Relaxed structures: Fm-3m Au(110) on R-3m Ge4As2Te7(0001)

5 cells of Au(110) on 4 of Ge4As2Te7(0001), with [001] along [1-210]; the film is strained by +0.8% and −1.3% in the plane and +0.5% along its normal. The learned potential PET-MAD placed the film on the substrate, for up to three pairs of terminations. DFT then relaxed up to 6 Å on each side of the interface, with the rest of the substrate held and the rest of the film rigid, and the same atoms of each slab alone.

The interface (As8Au40Ge16Te28), relaxed in r2SCAN+rVV10:
92
Lattice="4.1423 0 0 0 14.3493 0 0 0 48" pbc="T T F"
Te 0.001 0.001 7.439
Te 2.073 3.588 7.439
Te 0.001 7.175 7.439
Te 2.073 10.763 7.439
As 0.001 2.392 8.976
As 2.072 5.979 8.976
As 0.001 9.566 8.976
As 2.072 13.154 8.976
Te 2.075 1.198 10.811
Te 0.004 4.785 10.811
Te 2.075 8.372 10.811
Te 0.004 11.96 10.811
Ge 0 0 12.476
Ge 2.071 3.587 12.476
Ge 0 7.175 12.476
Ge 2.071 10.762 12.476
Te 0 2.391 14.272
Te 2.071 5.979 14.272
Te 0 9.566 14.272
Te 2.071 13.153 14.272
Ge 2.071 1.196 15.984
Ge 0 4.783 15.984
Ge 2.071 8.37 15.984
Ge 0 11.958 15.984
Te 0 0 17.745
Te 2.071 3.587 17.745
Te 0 7.175 17.745
Te 2.071 10.762 17.745
Ge 0 2.391 19.505
Ge 2.071 5.979 19.505
Ge 0 9.566 19.505
Ge 2.071 13.153 19.505
Te 2.071 1.196 21.218
Te 0 4.783 21.218
Te 2.071 8.37 21.218
Te 0 11.958 21.218
Ge 0 0 23.014
Ge 2.071 3.587 23.014
Ge 0 7.175 23.014
Ge 2.071 10.762 23.014
Te 4.119 2.398 24.718
Te 2.093 5.961 24.722
Te 4.134 9.539 24.685
Te 2.082 13.143 24.671
As 2.222 1.26 26.53
As 4.002 4.784 26.524
As 3.994 12.015 26.519
As 2.187 8.379 26.585
Te 2.079 10.779 28.082
Te 4.114 14.325 28.076
Te 2.138 3.554 28.161
Te 4.075 7.147 28.202
Au 3.095 5.452 30.431
Au 3.157 2.576 30.505
Au 3.104 8.31 30.53
Au 3.154 11.158 30.53
Au 3.058 14.041 30.528
Au 1.042 1.159 31.828
Au 1.039 4.031 31.826
Au 1.051 6.849 31.847
Au 1.043 9.712 31.85
Au 1.038 12.604 31.833
Au 3.125 2.559 33.349
Au 3.114 5.425 33.339
Au 3.091 14.042 33.349
Au 3.101 8.3 33.37
Au 3.13 11.175 33.356
Au 1.036 1.123 34.78
Au 1.053 3.991 34.778
Au 1.028 6.859 34.783
Au 1.048 9.739 34.787
Au 1.039 12.607 34.783
Au 3.111 2.559 36.242
Au 3.111 5.429 36.242
Au 3.111 8.299 36.242
Au 3.111 11.169 36.242
Au 3.111 14.039 36.242
Au 1.039 1.125 37.66
Au 1.039 3.995 37.66
Au 1.039 6.864 37.66
Au 1.039 9.734 37.66
Au 1.039 12.604 37.66
Au 3.112 2.557 39.249
Au 3.112 5.427 39.249
Au 3.112 8.297 39.249
Au 3.112 11.167 39.249
Au 3.112 14.036 39.249
Au 1.044 1.121 40.511
Au 1.044 3.991 40.511
Au 1.044 6.861 40.511
Au 1.044 9.731 40.511
Au 1.044 12.601 40.511

The strained slab of Fm-3m Au(110) alone (Au40), relaxed in r2SCAN+rVV10:
40
Lattice="4.1423 0 0 0 14.3493 0 0 0 23.04" pbc="T T F"
Au 3.114 2.562 6.503
Au 3.115 5.432 6.504
Au 3.115 8.298 6.504
Au 3.115 11.166 6.505
Au 3.115 14.039 6.504
Au 1.041 1.126 7.765
Au 1.042 3.995 7.766
Au 1.042 6.864 7.772
Au 1.042 9.733 7.772
Au 1.042 12.604 7.767
Au 3.108 2.557 9.354
Au 3.108 5.426 9.354
Au 3.108 8.297 9.356
Au 3.108 11.169 9.355
Au 3.107 14.038 9.354
Au 1.036 1.122 10.769
Au 1.036 3.991 10.769
Au 1.036 6.86 10.769
Au 1.036 9.732 10.77
Au 1.036 12.602 10.769
Au 3.106 2.554 12.268
Au 3.106 5.424 12.268
Au 3.106 8.294 12.268
Au 3.106 11.164 12.268
Au 3.106 14.034 12.268
Au 1.034 1.12 13.685
Au 1.034 3.99 13.685
Au 1.034 6.86 13.685
Au 1.034 9.73 13.685
Au 1.034 12.6 13.685
Au 3.107 2.552 15.274
Au 3.107 5.422 15.274
Au 3.107 8.292 15.274
Au 3.107 11.162 15.274
Au 3.107 14.032 15.274
Au 1.038 1.116 16.537
Au 1.038 3.986 16.537
Au 1.038 6.856 16.537
Au 1.038 9.726 16.537
Au 1.038 12.596 16.537
